Relaxed surfaces of Sm9As8Si2 (R-3m)

Miller indices refer to the conventional cell with roughly a = 4.2 Å, c = 94.2 Å. A slab's termination, or an adsorbate's site, needn't be the most stable one. Unless it was free, the lattice is the bulk crystal's, which may come from another functional.

A (1 0 -1 19) slab (32 As, 8 Si and 36 Sm atoms), relaxed in r2SCAN:
76
Lattice="4.1721 0 0 -2.086 39.1595 0 0 0 25.0347" pbc="T T F"
Si 0 12.783 7.905
As 0 0.007 8.028
As 0 4.236 8.026
As 0 8.471 8.021
As 2.086 22.249 8.04
As 2.086 26.481 8.023
As 2.086 30.711 8.024
As 2.086 34.939 8.026
Sm 2.086 2.112 8.167
Sm 2.086 6.327 8.171
Sm 2.086 10.513 8.195
As 2.086 18.035 8.171
Sm 0 20.14 8.236
Sm 0 24.361 8.168
Sm 0 28.592 8.159
Sm 0 32.822 8.161
Sm 0 37.049 8.164
Sm 0 16.018 8.527
Si 2.086 13.773 8.553
Si 2.086 14.866 10.765
Sm 0 0.002 11.021
As 2.086 2.113 11.046
Sm 0 4.226 11.024
As 2.086 6.335 11.043
Sm 0 8.448 11.031
As 2.086 10.541 11.046
Sm 0 12.643 11.025
Sm 2.086 22.265 11.032
As 0 24.379 11.045
Sm 2.086 26.487 11.012
As 0 28.598 11.041
Sm 2.086 30.712 11.014
As 0 32.822 11.042
Sm 2.086 34.937 11.017
As 0 37.047 11.044
As 0 20.173 11.091
Sm 2.086 18.077 11.192
Si 0 15.799 11.462
Si 0 17.027 13.573
Sm 2.086 14.749 13.843
As 0 12.652 13.944
As 0 0.003 13.993
Sm 2.086 2.113 14.021
As 0 4.227 13.993
Sm 2.086 6.338 14.023
As 0 8.446 13.99
Sm 2.086 10.56 14.002
Sm 0 20.183 14.01
As 2.086 22.284 13.989
Sm 0 24.377 14.003
As 2.086 26.49 13.991
Sm 0 28.6 14.011
As 2.086 30.713 13.989
Sm 0 32.824 14.014
As 2.086 34.938 13.99
Sm 0 37.048 14.018
Si 2.086 17.96 14.269
Sm 0 16.808 16.508
Si 2.086 19.052 16.481
Sm 0 12.685 16.798
Sm 2.086 22.312 16.84
Sm 0 0.004 16.874
Sm 0 4.233 16.875
Sm 0 8.464 16.867
As 2.086 14.791 16.864
Sm 2.086 26.499 16.864
Sm 2.086 30.714 16.868
Sm 2.086 34.936 16.87
As 2.086 2.115 17.011
As 2.086 6.345 17.012
As 2.086 10.576 16.995
As 0 24.355 17.014
As 0 28.589 17.009
As 0 32.818 17.007
As 0 37.046 17.009
Si 0 20.043 17.13
